Relaxed point defects in Cu2HfIn (P63/mmc)

Each is one defect in a periodic cell, named by the atoms that it adds and removes. Nearby atoms may have rearranged, and its site needn't be the most stable one. Unless it was free, the lattice is the bulk crystal's, which may come from another functional.

One Cu vacancy (Cu31Hf16In16), relaxed in r2SCAN:
63
Lattice="-6.5356 -3.7733 -7.981 2.1785 11.32 0 4.3571 22.64 -15.9621" pbc="T T T"
In -2.174 18.872 -23.922
Cu 0.009 27.669 -23.162
Hf 0.005 25.157 -21.937
Cu -2.176 16.406 -20.711
Cu 0.025 20.116 -20.727
In -0.093 22.586 -19.865
Cu 0.013 25.146 -19.18
Cu 2.173 28.927 -19.184
Hf -2.167 16.358 -17.959
Hf -0.008 20.128 -17.962
Hf 2.186 23.902 -17.959
Cu -2.173 13.845 -16.734
Cu 0.012 17.609 -16.733
Cu 2.19 21.382 -16.734
In -0.014 22.632 -16.003
In 4.368 30.187 -15.967
In 0.007 15.094 -15.941
Cu -2.176 16.36 -15.181
Cu 0.017 20.122 -15.185
Cu 2.175 23.896 -15.196
Cu 4.359 27.669 -15.184
Hf -2.165 13.833 -13.964
Hf 0.004 17.61 -13.96
Hf 2.183 21.395 -13.964
Hf 4.353 25.153 -13.872
Cu -0.02 12.566 -12.752
Cu -4.308 5.006 -12.73
Cu -2.179 8.809 -12.749
Cu 2.183 16.377 -12.746
In -2.182 11.318 -11.967
In 2.187 18.876 -11.964
In 0.096 15.042 -11.896
In 4.36 22.749 -11.896
Cu -2.166 13.849 -11.2
Cu -0.004 17.605 -11.203
Cu 2.196 21.386 -11.2
Hf -4.345 5.038 -9.978
Hf -2.182 8.808 -9.976
Hf 0.01 12.584 -9.979
Hf 2.178 16.343 -9.981
Cu 2.181 13.837 -8.869
Cu -4.354 2.507 -8.752
Cu -2.172 6.299 -8.752
Cu -0.006 10.069 -8.752
In -4.365 -0.005 -7.961
In 0.017 15.085 -8.008
In 2.185 18.876 -7.986
In 4.359 22.659 -8.008
Cu -2.179 8.807 -7.203
Cu -0.016 12.568 -7.188
Cu 2.184 16.367 -7.204
Hf -2.175 6.292 -5.979
Hf 0.003 10.066 -5.975
Hf 2.172 13.832 -6.002
Cu 0.003 5.028 -4.768
Cu -2.224 1.231 -4.741
In -2.177 3.77 -4.009
In 0.013 7.55 -3.983
In 2.177 11.323 -4.009
Cu -0.002 10.078 -3.218
Cu 2.18 13.836 -3.205
Hf 0.001 5.026 -1.995
Cu 0.002 2.516 -0.744

One Hf vacancy (Cu32Hf15In16), relaxed in r2SCAN:
63
Lattice="-6.5356 -3.7733 -7.981 2.1785 11.32 0 4.3571 22.64 -15.9621" pbc="T T T"
Cu -0.003 27.72 -23.181
Hf 0.019 25.221 -21.948
Cu -2.182 16.4 -20.715
Cu 0.112 20.072 -20.724
In -0.066 22.602 -20.11
In 2.16 26.412 -19.924
Cu -0.001 25.114 -19.178
Cu 2.145 28.94 -19.187
Hf -2.181 16.35 -17.957
Hf -0.021 20.129 -17.978
Hf 2.217 23.92 -17.932
Cu -2.11 13.839 -16.727
Cu -0.007 17.574 -16.728
Cu 2.215 21.44 -16.727
In -0.026 22.625 -16.018
In 4.352 30.235 -16.025
In 4.368 22.748 -15.794
In 2.278 26.369 -15.794
Cu -2.137 16.323 -15.2
Cu -0.027 20.129 -15.196
Cu 2.086 23.845 -15.191
Cu 4.368 27.795 -15.191
Hf -2.223 13.818 -13.967
Hf -0.015 17.66 -13.967
Hf 2.141 21.352 -13.967
Cu -4.316 5.003 -12.734
Cu -2.206 8.809 -12.738
Cu -0.092 12.525 -12.743
Cu 2.189 16.475 -12.743
In 0.099 15.049 -12.139
In 4.368 22.748 -12.139
In -2.205 11.305 -11.915
In 2.174 18.915 -11.909
Cu -2.11 13.839 -11.207
Cu -0.007 17.574 -11.206
Cu 2.215 21.44 -11.207
Cu 4.377 25.167 -11.147
Hf -4.359 5.03 -9.976
Hf -2.199 8.809 -9.955
Hf 0.038 12.6 -10.002
Hf 2.172 16.331 -9.997
Cu -4.358 2.475 -8.755
Cu -0.036 10.082 -8.755
Cu -2.212 6.3 -8.747
Cu 2.166 13.828 -8.725
In -2.197 3.772 -8.01
In 2.218 18.839 -8.044
In 4.347 22.625 -8.01
In -4.423 -0.038 -7.823
Cu -2.066 8.752 -7.21
Cu -0.018 12.567 -7.217
Cu 2.169 16.325 -7.215
Hf -2.142 6.25 -5.986
Hf 0.067 10.046 -5.986
Hf 2.155 13.822 -5.986
Cu -2.197 1.247 -4.754
Cu -0.01 5.005 -4.757
In 2.168 11.305 -3.962
In 0.039 7.519 -3.928
Cu -0.036 10.082 -3.216
Cu 2.166 13.828 -3.247
Hf -0.007 5.011 -1.974
Cu 0.02 2.527 -0.825

One In vacancy (Cu32Hf16In15), relaxed in r2SCAN:
63
Lattice="-6.5356 -3.7733 -7.981 2.1785 11.32 0 4.3571 22.64 -15.9621" pbc="T T T"
Hf -0.001 25.179 -21.956
Cu -2.18 16.329 -20.785
Cu -0.005 20.094 -20.756
In -0.004 22.616 -19.953
In -2.178 18.846 -19.948
Cu -0.002 25.125 -19.174
Cu 2.202 28.927 -19.166
Hf -2.171 16.346 -17.957
Hf 0.012 20.12 -17.943
Hf 2.216 23.861 -17.933
Cu -2.184 13.83 -16.738
Cu 0.045 17.621 -16.713
Cu 2.216 21.439 -16.699
In -2.172 18.857 -15.961
In 2.182 26.393 -15.964
In -2.179 11.316 -15.935
In 4.443 30.232 -15.901
Cu -2.181 16.339 -15.162
Cu 0.017 20.112 -15.187
Cu 2.298 23.815 -15.243
Cu 4.345 27.673 -15.175
Hf -2.155 13.826 -13.971
Hf -0.002 17.597 -13.961
Hf 2.309 21.376 -14.018
Hf 4.35 25.098 -13.974
Cu -2.165 8.809 -12.753
Cu -0.001 12.556 -12.766
Cu -4.362 5.022 -12.696
Cu 2.178 16.33 -12.727
In -4.355 7.542 -11.967
In -2.182 11.314 -11.997
In 2.185 18.866 -11.99
In -0.009 15.079 -11.949
Cu -2.192 13.845 -11.197
Cu 0 17.596 -11.194
Cu 2.156 21.374 -11.197
Cu 4.356 25.151 -11.177
Hf -2.216 8.766 -9.961
Hf -0.005 12.565 -9.974
Hf 2.154 16.354 -9.955
Hf -4.353 5.115 -9.815
Cu -4.358 2.487 -8.762
Cu -0.003 10.051 -8.756
Cu -2.222 6.354 -8.724
Cu 2.141 13.849 -8.729
Cu -4.363 7.487 -8.059
In -4.37 -0.025 -7.96
In -2.263 3.821 -7.931
In -0.01 7.542 -7.949
Cu -2.309 8.72 -7.266
Cu 0 12.577 -7.215
Cu 2.162 16.337 -7.194
Hf -2.31 6.28 -6.038
Hf -0.017 10.048 -5.988
Hf 2.164 13.825 -5.979
Cu -2.192 1.241 -4.763
Cu -0.018 5.046 -4.757
In -2.187 3.768 -4
In -0.001 7.546 -3.99
Cu 0.013 10.049 -3.203
Cu 2.181 13.835 -3.195
Hf 0 5.013 -1.973
Cu 0.001 2.402 -0.722
